Relaxed structures from a DFT study of Fe on Si's site at the Lomer edge dislocation in Si (Fd-3m)

They can include metastable forms and reference structures, such as a clean host or a free molecule. Learned potentials proposed many of the starting structures, and made any amorphous part.

The defect in the dipole's cell (FeSi559, net moment 4.1 μB), relaxed in r2SCAN:
560
Lattice="19.118 -19.3038 -1.9265 19.1181 19.3038 1.9234 0 0 15.3992" pbc="T T T"
Si 19.2 -17.248 -0.001
Si 21.215 -15.866 -0.002
Si 17.394 -15.835 0.002
Si 15.893 -11.681 -0.002
Si 19.628 -11.738 -0.002
Si 23.468 -11.733 -0.002
Si 12.125 -11.557 -0.001
Si 25.447 -10.369 -0.002
Si 10.195 -10.291 0
Si 14.05 -10.293 -0.001
Si 17.782 -10.319 -0.002
Si 21.551 -10.344 -0.002
Si 8.272 -6.471 0
Si 12.112 -6.472 -0.001
Si 15.822 -6.31 -0.001
Si 19.528 -6.193 -0.002
Si 23.398 -6.162 -0.003
Si 27.351 -6.039 0.002
Si 31.276 -6.041 0.003
Si 10.193 -5.237 0
Si 6.489 -5.022 0
Si 13.897 -5.022 0
Si 17.576 -4.814 -0.002
Si 21.393 -4.804 -0.004
Si 25.287 -4.732 -0.013
Si 33.338 -4.734 -0.012
Si 29.314 -4.608 -0.026
Si 9.002 -1.243 -0.001
Si 11.383 -1.244 0
Si 5.411 -0.765 0
Si 14.971 -0.763 -0.001
Si 1.544 -0.708 0
Si 18.841 -0.706 -0.001
Si 22.712 -0.662 -0.004
Si 35.912 -0.662 -0.004
Si 26.623 -0.536 -0.019
Si 32.004 -0.537 -0.019
Si 18.846 -18.593 1.923
Si 17.582 -14.482 1.926
Si 21.394 -14.496 1.923
Si 19.532 -13.104 1.925
Si 23.394 -13.135 1.923
Si 15.824 -12.994 1.923
Si 10.192 -9.011 1.924
Si 14.047 -9.01 1.924
Si 17.781 -8.983 1.923
Si 21.551 -8.953 1.923
Si 25.446 -8.938 1.926
Si 29.312 -8.924 1.922
Si 8.262 -7.746 1.925
Si 12.126 -7.746 1.925
Si 15.893 -7.622 1.924
Si 19.625 -7.561 1.923
Si 23.468 -7.567 1.922
Si 27.368 -7.488 1.922
Si 10.192 -3.992 1.925
Si 6.582 -3.721 1.925
Si 13.802 -3.721 1.924
Si 17.383 -3.457 1.922
Si 21.213 -3.432 1.921
Si 25.164 -3.339 1.916
Si 33.462 -3.341 1.917
Si 29.314 -3.118 1.888
Si 8.504 -2.477 1.924
Si 11.881 -2.477 1.925
Si 4.985 -2.098 1.925
Si 15.399 -2.096 1.924
Si 19.197 -2.051 1.923
Si 23.057 -2.017 1.92
Si 35.569 -2.019 1.919
Si 27.056 -1.888 1.903
Si 31.571 -1.889 1.903
Si 7.938 1.896 1.925
Si 12.447 1.896 1.925
Si 3.938 2.023 1.925
Si 16.448 2.022 1.924
Si 20.306 2.055 1.924
Si 24.096 2.106 1.928
Si 34.532 2.108 1.926
Si 27.627 2.471 1.914
Si 31 2.471 1.914
Si 10.192 3.111 1.925
Si 6.043 3.344 1.924
Si 14.343 3.343 1.925
Si 18.292 3.437 1.925
Si 22.117 3.467 1.928
Si 25.708 3.72 1.922
Si 32.922 3.719 1.921
Si 29.314 3.99 1.92
Si 8.257 7.485 1.925
Si 12.13 7.484 1.925
Si 16.038 7.569 1.925
Si 19.878 7.564 1.924
Si 23.612 7.623 1.923
Si 27.379 7.748 1.922
Si 10.194 8.928 1.924
Si 14.059 8.933 1.925
Si 17.955 8.957 1.924
Si 21.724 8.984 1.924
Si 25.457 9.011 1.923
Si 23.681 12.994 1.924
Si 16.109 13.139 1.924
Si 19.976 13.108 1.924
Si 18.114 14.497 1.923
Si 21.928 14.487 1.923
Si 19.197 -17.25 3.848
Si 21.212 -15.868 3.847
Si 17.388 -15.842 3.848
Si 15.892 -11.681 3.848
Si 19.629 -11.737 3.848
Si 23.467 -11.734 3.849
Si 12.124 -11.558 3.848
Si 10.195 -10.29 3.849
Si 14.049 -10.294 3.849
Si 17.781 -10.319 3.848
Si 21.55 -10.343 3.848
Si 8.271 -6.471 3.849
Si 12.112 -6.472 3.849
Si 15.823 -6.31 3.848
Si 19.529 -6.193 3.847
Si 23.397 -6.164 3.846
Si 27.352 -6.031 3.843
Si 31.274 -6.033 3.843
Si 10.193 -5.237 3.85
Si 6.489 -5.022 3.849
Si 13.897 -5.022 3.849
Si 17.578 -4.814 3.848
Si 21.395 -4.804 3.846
Si 25.288 -4.735 3.844
Si 33.337 -4.737 3.844
Si 29.313 -4.563 3.837
Si 9.001 -1.243 3.849
Si 11.383 -1.244 3.85
Si 5.409 -0.765 3.85
Si 14.973 -0.764 3.848
Si 1.539 -0.709 3.849
Si 18.846 -0.708 3.848
Si 22.723 -0.666 3.846
Si 35.902 -0.667 3.845
Si 26.667 -0.549 3.839
Si 31.961 -0.55 3.838
Si 7.543 0.545 3.849
Si 12.84 0.546 3.849
Si 3.602 0.668 3.849
Si 16.784 0.669 3.849
Si 20.661 0.711 3.848
Si 24.535 0.767 3.847
Si 34.095 0.768 3.845
Si 28.123 1.244 3.843
Si 30.505 1.242 3.844
Si 10.193 4.573 3.85
Si 6.169 4.742 3.849
Si 14.217 4.741 3.85
Si 18.111 4.807 3.85
Si 25.61 5.022 3.846
Si 33.015 5.022 3.845
Si 29.312 5.235 3.845
Si 8.231 6.037 3.85
Si 12.155 6.036 3.85
Si 23.684 6.31 3.848
Si 27.395 6.473 3.848
Si 31.233 6.472 3.847
Si 17.955 10.348 3.849
Si 21.724 10.32 3.849
Si 25.456 10.294 3.848
Si 16.038 11.735 3.848
Si 19.88 11.741 3.849
Si 23.613 11.681 3.848
Si 12.139 11.815 3.849
Si 22.117 15.844 3.848
Si 18.291 15.869 3.847
Si 20.308 17.251 3.847
Si 25.445 -10.37 3.85
Si 21.925 4.82 3.852
Si 16.111 6.167 3.85
Si 19.975 6.198 3.851
Si 14.061 10.364 3.853
Si 18.846 -18.593 5.773
Si 17.581 -14.483 5.77
Si 21.392 -14.498 5.772
Si 19.531 -13.105 5.771
Si 23.391 -13.138 5.772
Si 15.824 -12.994 5.773
Si 10.192 -9.011 5.774
Si 14.047 -9.01 5.773
Si 17.781 -8.983 5.773
Si 21.551 -8.953 5.773
Si 25.449 -8.931 5.772
Si 29.312 -8.922 5.773
Si 8.262 -7.746 5.774
Si 12.126 -7.746 5.774
Si 15.893 -7.622 5.773
Si 19.626 -7.56 5.772
Si 23.468 -7.566 5.772
Si 27.376 -7.476 5.773
Si 10.192 -3.992 5.774
Si 6.582 -3.721 5.774
Si 13.802 -3.721 5.774
Si 17.384 -3.458 5.772
Si 21.214 -3.434 5.772
Si 25.164 -3.341 5.772
Si 33.462 -3.343 5.772
Si 29.314 -3.109 5.772
Si 8.504 -2.477 5.774
Si 11.881 -2.477 5.775
Si 4.984 -2.098 5.774
Si 15.399 -2.096 5.774
Si 19.198 -2.051 5.773
Si 23.059 -2.018 5.772
Si 35.567 -2.019 5.771
Si 27.06 -1.891 5.772
Si 31.568 -1.892 5.772
Si 7.937 1.896 5.774
Si 12.447 1.896 5.774
Si 3.936 2.022 5.774
Si 16.449 2.021 5.774
Si 20.31 2.052 5.773
Si 24.108 2.096 5.773
Si 34.52 2.098 5.771
Si 27.626 2.474 5.771
Si 31.001 2.474 5.772
Si 10.192 3.111 5.774
Si 6.042 3.343 5.774
Si 14.344 3.343 5.774
Si 18.294 3.435 5.774
Si 22.124 3.46 5.774
Si 25.708 3.722 5.772
Si 32.921 3.721 5.771
Si 29.314 3.991 5.772
Si 8.257 7.485 5.775
Si 12.13 7.485 5.775
Si 16.039 7.568 5.776
Si 19.877 7.565 5.774
Si 23.613 7.622 5.773
Si 27.38 7.747 5.772
Si 10.194 8.93 5.774
Si 14.061 8.932 5.777
Si 17.955 8.958 5.774
Si 21.725 8.984 5.774
Si 25.458 9.01 5.773
Si 23.68 12.994 5.773
Si 16.109 13.137 5.773
Si 19.975 13.109 5.773
Si 18.111 14.498 5.772
Si 21.927 14.487 5.773
Si 19.199 -17.249 7.697
Si 21.214 -15.867 7.697
Si 17.393 -15.836 7.694
Si 15.892 -11.681 7.698
Si 19.627 -11.739 7.697
Si 23.466 -11.735 7.695
Si 12.124 -11.557 7.698
Si 25.444 -10.371 7.694
Si 10.195 -10.291 7.699
Si 14.049 -10.294 7.698
Si 17.781 -10.319 7.697
Si 21.549 -10.345 7.697
Si 8.271 -6.471 7.699
Si 12.112 -6.472 7.699
Si 15.823 -6.31 7.698
Si 19.529 -6.193 7.697
Si 23.397 -6.164 7.698
Si 27.352 -6.031 7.702
Si 31.274 -6.032 7.703
Si 10.193 -5.237 7.699
Si 6.489 -5.022 7.699
Si 13.897 -5.022 7.699
Si 17.577 -4.814 7.698
Si 21.395 -4.804 7.698
Si 25.288 -4.735 7.7
Si 33.337 -4.737 7.701
Si 29.313 -4.562 7.708
Si 9.001 -1.243 7.699
Si 11.383 -1.244 7.7
Si 5.409 -0.765 7.699
Si 14.973 -0.764 7.698
Si 1.539 -0.709 7.699
Si 18.846 -0.708 7.698
Si 22.723 -0.666 7.698
Si 35.902 -0.667 7.697
Si 26.667 -0.549 7.706
Si 31.961 -0.55 7.705
Si 7.543 0.545 7.699
Si 12.84 0.546 7.699
Si 3.602 0.668 7.699
Si 16.784 0.669 7.699
Si 20.661 0.711 7.699
Si 24.535 0.767 7.699
Si 34.095 0.768 7.698
Si 28.123 1.243 7.699
Si 30.505 1.242 7.7
Si 10.193 4.573 7.699
Si 6.168 4.742 7.699
Si 14.218 4.74 7.699
Si 18.113 4.805 7.698
Si 21.925 4.819 7.696
Si 25.61 5.021 7.698
Si 33.015 5.022 7.697
Si 29.312 5.235 7.698
Si 8.231 6.037 7.699
Si 12.155 6.036 7.699
Si 16.113 6.164 7.699
Si 19.976 6.197 7.697
Si 23.684 6.309 7.698
Si 27.395 6.473 7.697
Si 31.233 6.472 7.697
Si 17.955 10.348 7.699
Si 21.724 10.32 7.698
Si 25.456 10.295 7.698
Si 14.057 10.372 7.699
Si 16.037 11.736 7.699
Si 19.879 11.741 7.698
Si 23.613 11.681 7.698
Si 12.131 11.827 7.699
Si 22.116 15.844 7.698
Si 18.29 15.867 7.698
Si 20.306 17.251 7.698
Si 18.853 -18.591 9.623
Si 17.58 -14.483 9.622
Si 21.394 -14.496 9.622
Si 19.53 -13.105 9.622
Si 23.393 -13.135 9.621
Si 15.824 -12.994 9.623
Si 10.192 -9.011 9.623
Si 14.047 -9.01 9.623
Si 17.781 -8.984 9.622
Si 21.55 -8.954 9.622
Si 25.445 -8.939 9.617
Si 29.312 -8.924 9.623
Si 8.262 -7.746 9.624
Si 12.125 -7.746 9.624
Si 15.892 -7.622 9.623
Si 19.625 -7.561 9.622
Si 23.468 -7.568 9.623
Si 27.366 -7.488 9.623
Si 10.192 -3.992 9.624
Si 6.582 -3.721 9.624
Si 13.801 -3.722 9.623
Si 17.383 -3.458 9.622
Si 21.213 -3.433 9.623
Si 25.164 -3.339 9.627
Si 33.463 -3.341 9.628
Si 8.504 -2.477 9.624
Si 11.881 -2.477 9.625
Si 4.985 -2.098 9.624
Si 15.399 -2.096 9.623
Si 19.196 -2.051 9.624
Si 23.057 -2.017 9.625
Si 35.569 -2.019 9.624
Si 27.057 -1.889 9.641
Si 31.572 -1.889 9.641
Si 7.938 1.896 9.624
Si 12.447 1.896 9.624
Si 3.938 2.022 9.624
Si 16.448 2.022 9.623
Si 20.307 2.054 9.622
Si 24.096 2.106 9.618
Si 34.531 2.108 9.616
Si 27.627 2.471 9.629
Si 31 2.471 9.63
Si 10.191 3.111 9.624
Si 6.043 3.344 9.623
Si 14.343 3.343 9.624
Si 18.293 3.436 9.624
Si 22.117 3.466 9.62
Si 25.707 3.72 9.623
Si 32.921 3.719 9.622
Si 29.314 3.989 9.624
Si 8.257 7.485 9.623
Si 12.13 7.485 9.623
Si 16.039 7.567 9.621
Si 19.879 7.563 9.623
Si 23.613 7.622 9.623
Si 27.38 7.747 9.622
Si 10.193 8.93 9.624
Si 14.061 8.931 9.621
Si 17.956 8.956 9.623
Si 21.725 8.984 9.623
Si 25.458 9.011 9.622
Si 23.68 12.994 9.623
Si 16.109 13.137 9.625
Si 19.975 13.109 9.623
Si 18.111 14.498 9.624
Si 21.927 14.487 9.623
Si 29.315 -3.117 9.655
Si 19.2 -17.247 11.548
Si 21.214 -15.866 11.547
Si 17.391 -15.838 11.547
Si 15.892 -11.681 11.547
Si 19.628 -11.738 11.547
Si 23.468 -11.733 11.546
Si 12.124 -11.557 11.548
Si 25.446 -10.369 11.546
Si 10.195 -10.291 11.549
Si 14.049 -10.293 11.548
Si 17.781 -10.319 11.548
Si 21.55 -10.344 11.547
Si 8.271 -6.471 11.549
Si 12.112 -6.472 11.549
Si 15.822 -6.31 11.547
Si 19.527 -6.193 11.546
Si 23.398 -6.162 11.547
Si 27.351 -6.039 11.542
Si 31.275 -6.041 11.543
Si 10.193 -5.237 11.549
Si 6.489 -5.022 11.549
Si 13.897 -5.022 11.549
Si 17.576 -4.814 11.548
Si 21.392 -4.804 11.548
Si 9.002 -1.243 11.548
Si 11.383 -1.244 11.55
Si 5.411 -0.765 11.549
Si 14.971 -0.763 11.548
Si 1.544 -0.708 11.548
Si 18.84 -0.707 11.547
Si 22.712 -0.662 11.548
Si 35.913 -0.663 11.547
Si 7.544 0.546 11.549
Si 12.839 0.546 11.549
Si 3.605 0.669 11.549
Si 16.781 0.67 11.548
Si 20.655 0.712 11.548
Si 24.518 0.78 11.539
Si 34.112 0.781 11.538
Si 10.193 4.573 11.548
Si 6.169 4.742 11.548
Si 14.218 4.741 11.549
Si 18.112 4.807 11.548
Si 21.926 4.818 11.548
Si 25.61 5.021 11.548
Si 33.015 5.021 11.547
Si 29.312 5.238 11.547
Si 8.231 6.037 11.548
Si 12.155 6.036 11.548
Si 16.111 6.167 11.548
Si 19.976 6.197 11.548
Si 23.684 6.31 11.548
Si 27.394 6.473 11.547
Si 31.234 6.473 11.546
Si 17.956 10.348 11.548
Si 21.724 10.32 11.547
Si 25.456 10.294 11.547
Si 14.061 10.364 11.545
Si 16.038 11.734 11.55
Si 19.88 11.74 11.548
Si 23.613 11.681 11.547
Si 12.139 11.815 11.55
Si 22.117 15.844 11.548
Si 18.292 15.869 11.549
Si 20.308 17.251 11.548
Si 25.287 -4.732 11.556
Si 33.338 -4.734 11.558
Si 29.313 -4.606 11.57
Si 26.623 -0.536 11.563
Si 32.005 -0.536 11.563
Si 28.119 1.228 11.55
Si 30.509 1.227 11.551
Si 18.853 -18.591 13.473
Si 17.581 -14.483 13.473
Si 21.394 -14.495 13.472
Si 19.531 -13.105 13.473
Si 23.394 -13.135 13.472
Si 15.824 -12.994 13.472
Si 10.192 -9.011 13.473
Si 14.047 -9.01 13.473
Si 17.782 -8.983 13.472
Si 21.552 -8.952 13.472
Si 25.45 -8.934 13.472
Si 29.312 -8.924 13.472
Si 8.262 -7.746 13.474
Si 12.126 -7.746 13.474
Si 15.893 -7.622 13.473
Si 19.626 -7.56 13.472
Si 23.47 -7.566 13.472
Si 27.372 -7.483 13.472
Si 10.192 -3.992 13.474
Si 6.584 -3.721 13.474
Si 13.799 -3.722 13.473
Si 17.376 -3.459 13.472
Si 21.193 -3.433 13.471
Si 25.131 -3.315 13.471
Si 33.496 -3.317 13.472
Fe 29.313 -3.023 13.471
Si 8.505 -2.477 13.474
Si 11.88 -2.477 13.475
Si 4.989 -2.098 13.474
Si 15.395 -2.095 13.473
Si 19.185 -2.05 13.473
Si 23.032 -2.021 13.472
Si 35.595 -2.023 13.471
Si 27.017 -1.885 13.472
Si 31.612 -1.886 13.472
Si 7.938 1.896 13.474
Si 12.447 1.897 13.474
Si 3.938 2.023 13.474
Si 16.448 2.023 13.473
Si 20.306 2.055 13.473
Si 24.099 2.103 13.472
Si 34.529 2.105 13.471
Si 27.629 2.473 13.471
Si 30.998 2.472 13.472
Si 10.192 3.111 13.474
Si 6.043 3.344 13.473
Si 14.342 3.343 13.474
Si 18.292 3.437 13.474
Si 22.12 3.465 13.474
Si 25.708 3.719 13.472
Si 32.92 3.718 13.471
Si 29.314 3.993 13.472
Si 8.257 7.485 13.473
Si 12.13 7.484 13.473
Si 16.038 7.569 13.473
Si 19.878 7.564 13.473
Si 23.612 7.623 13.473
Si 27.38 7.747 13.472
Si 10.194 8.928 13.475
Si 14.059 8.933 13.473
Si 17.955 8.957 13.474
Si 21.724 8.984 13.473
Si 25.458 9.011 13.473
Si 23.68 12.994 13.472
Si 16.109 13.139 13.474
Si 19.976 13.108 13.472
Si 18.113 14.497 13.474
Si 21.928 14.487 13.473
Si 7.544 0.546 15.399
Si 12.839 0.546 15.399
Si 3.605 0.669 15.399
Si 16.781 0.67 15.399
Si 20.655 0.713 15.398
Si 24.518 0.781 15.407
Si 34.112 0.781 15.405
Si 28.12 1.228 15.392
Si 30.509 1.227 15.393
Si 10.193 4.573 15.399
Si 6.169 4.742 15.398
Si 14.217 4.741 15.399
Si 18.111 4.807 15.399
Si 21.926 4.819 15.399
Si 25.61 5.021 15.396
Si 33.015 5.021 15.395
Si 29.312 5.238 15.396
Si 8.231 6.037 15.399
Si 12.155 6.036 15.399
Si 16.11 6.167 15.399
Si 19.976 6.197 15.399
Si 23.684 6.31 15.398
Si 27.394 6.474 15.397
Si 31.234 6.473 15.397
Si 17.954 10.349 15.399
Si 21.723 10.32 15.398
Si 25.455 10.295 15.397
Si 14.057 10.368 15.399
Si 16.036 11.735 15.399
Si 19.878 11.741 15.398
Si 23.612 11.682 15.397
Si 12.134 11.82 15.399
Si 22.125 15.843 15.398
Si 18.311 15.869 15.398
Si 20.319 17.252 15.397
